Relaxed structures: Fm-3m ZrC(100) on Pm-3m TlCl(100)

5 cells of ZrC(100) on 4 of TlCl(100), with [031] along [001]; the film is strained by +2.1% and +2.1% in the plane and −0.7% along its normal. The learned potential PET-MAD placed the film on the substrate, for up to three pairs of terminations. DFT then relaxed up to 6 Å on each side of the interface, with the rest of the substrate held and the rest of the film rigid, and the same atoms of each slab alone.

The interface (25 C, 20 Cl, 20 Tl and 25 Zr atoms), relaxed in r2SCAN+rVV10:
90
Lattice="0 7.5924 0 -7.5924 0 0 0 0 44.8" pbc="T T F"
Tl -3.793 3.795 7.196
Tl -7.589 7.591 7.196
Cl -5.696 1.894 8.689
Cl -1.891 1.905 8.69
Cl -5.687 5.702 8.69
Cl -1.9 5.69 8.689
Tl -3.796 0.003 10.377
Tl 0 3.799 10.377
Tl -0.002 0 10.912
Tl -3.798 3.797 10.912
Cl -5.694 1.898 12.587
Cl -1.898 1.898 12.587
Cl -5.694 5.694 12.587
Cl -1.898 5.694 12.587
Tl -3.796 0 14.485
Tl 0 0 14.485
Tl -3.796 3.796 14.485
Tl 0 3.796 14.485
Cl -5.694 1.898 16.383
Cl -1.898 1.898 16.383
Cl -5.694 5.694 16.383
Cl -1.898 5.694 16.383
Tl -3.796 0 18.281
Tl 0 0 18.281
Tl -3.796 3.796 18.281
Tl 0 3.796 18.281
Cl -5.753 1.879 20.165
Cl -1.937 1.933 20.201
Cl -5.676 5.65 20.23
Cl -1.896 5.729 20.174
Tl -3.787 0.169 21.878
Tl -7.551 3.807 21.878
Tl -7.587 0.015 22.231
Tl -3.62 4.101 22.786
Cl -5.639 2.042 23.631
Cl -1.923 1.787 23.859
Cl -5.946 5.772 24.294
Tl -4.155 0.116 25.512
Tl -7.525 3.607 25.522
Cl -2.214 5.495 25.498
C -7.49 4.822 28.341
Zr -2.19 5.572 28.257
C -4.482 6.327 28.344
C -1.431 0.274 28.362
Zr -3.7 1.05 28.417
C -5.986 1.778 28.353
Zr -0.679 2.504 28.407
C -2.951 3.274 28.37
Zr -5.229 4.056 28.394
Zr -6.737 7.088 28.385
Zr -1.433 0.235 30.64
C -3.711 1.01 30.634
C -0.667 2.541 30.626
Zr -2.942 3.319 30.641
C -5.224 4.056 30.614
Zr -7.52 4.816 30.632
C -2.188 5.572 30.62
Zr -4.451 6.332 30.633
C -6.748 7.09 30.612
Zr -5.987 1.776 30.651
C -1.43 0.258 32.97
Zr -3.707 1.018 32.97
C -5.985 1.777 32.97
Zr -0.67 2.536 32.97
C -2.948 3.295 32.97
Zr -5.226 4.055 32.97
C -7.504 4.814 32.97
Zr -2.189 5.573 32.97
C -4.467 6.332 32.97
Zr -6.744 7.091 32.97
Zr -1.431 0.26 35.274
C -3.71 1.015 35.309
Zr -5.986 1.778 35.274
C -0.673 2.534 35.309
Zr -2.949 3.297 35.274
C -5.229 4.052 35.309
Zr -7.505 4.815 35.274
C -2.191 5.571 35.309
Zr -4.468 6.333 35.274
C -6.747 7.089 35.309
Zr -3.711 1.017 37.542
Zr -0.674 2.535 37.542
Zr -5.229 4.054 37.542
Zr -2.192 5.572 37.542
Zr -6.748 7.091 37.542
C -1.429 0.255 37.611
C -5.985 1.773 37.611
C -2.948 3.292 37.611
C -7.503 4.81 37.611
C -4.466 6.329 37.611

The strained slab of Fm-3m ZrC(100) alone (25 C and 25 Zr atoms), relaxed in r2SCAN+rVV10:
50
Lattice="0 7.5924 0 -7.5924 0 0 0 0 22.4" pbc="T T F"
C -1.431 0.259 6.587
Zr -3.708 1.018 6.621
C -5.986 1.777 6.587
Zr -0.671 2.537 6.621
C -2.949 3.296 6.587
Zr -5.227 4.055 6.621
C -7.504 4.814 6.587
Zr -2.19 5.574 6.621
C -4.468 6.333 6.587
Zr -6.745 7.092 6.621
Zr -1.431 0.259 8.874
C -3.708 1.018 8.852
Zr -5.986 1.778 8.874
C -0.671 2.537 8.852
Zr -2.949 3.296 8.874
C -5.227 4.055 8.852
Zr -7.504 4.815 8.874
C -2.19 5.574 8.852
Zr -4.468 6.333 8.874
C -6.745 7.092 8.852
C -1.431 0.259 11.201
Zr -3.708 1.019 11.201
C -5.986 1.778 11.201
Zr -0.671 2.537 11.201
C -2.949 3.296 11.201
Zr -5.227 4.056 11.201
C -7.504 4.815 11.201
Zr -2.19 5.574 11.201
C -4.468 6.333 11.201
Zr -6.745 7.093 11.201
Zr -1.432 0.261 13.506
C -3.711 1.016 13.54
Zr -5.987 1.779 13.506
C -0.674 2.535 13.54
Zr -2.95 3.298 13.506
C -5.229 4.053 13.54
Zr -7.506 4.816 13.506
C -2.192 5.572 13.54
Zr -4.469 6.335 13.506
C -6.748 7.09 13.54
C -1.43 0.256 15.842
Zr -3.712 1.018 15.773
C -5.986 1.774 15.842
Zr -0.675 2.536 15.773
C -2.949 3.293 15.842
Zr -5.23 4.055 15.773
C -7.504 4.811 15.842
Zr -2.193 5.573 15.773
C -4.467 6.33 15.842
Zr -6.749 7.092 15.773
